Relaxed surfaces of CdHg2STe2 (Imm2)

Miller indices refer to the conventional cell with roughly a = 4.4 Å, b = 13.5 Å, c = 6.3 Å. A slab's termination, or an adsorbate's site, needn't be the most stable one. Unless it was free, the lattice is the bulk crystal's, which may come from another functional.

A (010) slab (2 Cd, 4 Hg, 2 S and 4 Te atoms), relaxed in r2SCAN+rVV10:
12
Lattice="4.465 0 0 0 6.2713 0 0 0 25.4791" pbc="T T F"
Te 0 4.497 6.963
Hg 2.232 3.21 7.94
Cd 0 6.183 9.208
S 2.232 1.205 9.462
Te 0 4.395 11.464
Hg 2.232 2.676 11.639
Hg 0 5.811 13.84
Te 2.232 1.259 14.015
S 0 4.341 16.017
Cd 2.232 3.047 16.271
Hg 0 0.074 17.539
Te 2.232 1.362 18.516

A (100) slab (5 Cd, 10 Hg, 5 S and 10 Te atoms), relaxed in r2SCAN+rVV10:
30
Lattice="6.2713 0 0 0 13.402 0 0 0 23.3099" pbc="T T F"
Te 4.471 2.163 6.853
Te 4.471 11.239 6.853
S 4.381 6.701 7.257
Hg 5.551 4.556 7.684
Hg 5.551 8.845 7.684
Cd 5.892 0 7.875
Hg 3.024 2.11 9.239
Hg 3.024 11.291 9.239
Te 1.464 4.477 9.401
Te 1.464 8.924 9.401
S 1.486 0 9.501
Cd 3.217 6.701 9.503
Cd 0.139 0 11.655
Te 4.541 2.153 11.655
Hg 6.052 4.538 11.655
S 4.59 6.701 11.655
Hg 6.052 8.864 11.655
Te 4.541 11.249 11.655
S 1.486 0 13.809
Cd 3.217 6.701 13.807
Te 1.464 4.477 13.909
Te 1.464 8.924 13.909
Hg 3.024 2.11 14.071
Hg 3.024 11.291 14.071
Cd 5.892 0 15.435
Hg 5.551 4.556 15.626
Hg 5.551 8.845 15.626
S 4.381 6.701 16.053
Te 4.471 2.163 16.457
Te 4.471 11.239 16.457

A (132) slab (5 Cd, 10 Hg, 5 S and 10 Te atoms), relaxed in r2SCAN+rVV10 with the first 6 atoms held:
30
Lattice="7.7278 0 0 -0.0351 10.912 0 0 0 23.5974" pbc="T T F"
Hg 6.444 3.864 11.64
Te 6.52 1.065 11.795
Te 1.416 4.703 11.83
Hg 1.575 7.502 11.81
S 3.982 8.384 11.758
Cd 3.894 0.038 11.957
Te 1.375 4.552 7.012
Te 4.208 8.18 7.093
S 6.492 1.251 7.341
Hg 1.74 7.175 7.801
Hg 4.438 10.777 7.891
Cd 6.704 3.629 8.07
Hg 0.056 0.296 9.265
Hg 2.671 3.945 9.401
Te 2.706 1.106 9.635
S 5.147 4.815 9.607
Te 0.053 8.398 9.597
Cd 5.126 7.385 9.652
Te 5.134 4.823 13.939
S 2.653 1.018 13.988
Hg 5.075 7.685 14.014
Te 0.097 8.412 14.04
Hg 0.104 0.338 14.223
Cd 2.626 3.551 14.175
Hg 6.984 3.723 15.622
Hg 4.264 0.083 15.681
Cd 1.766 6.94 15.689
S 1.527 4.54 16.225
Te 4.019 8.343 16.509
Te 6.636 1.149 16.606
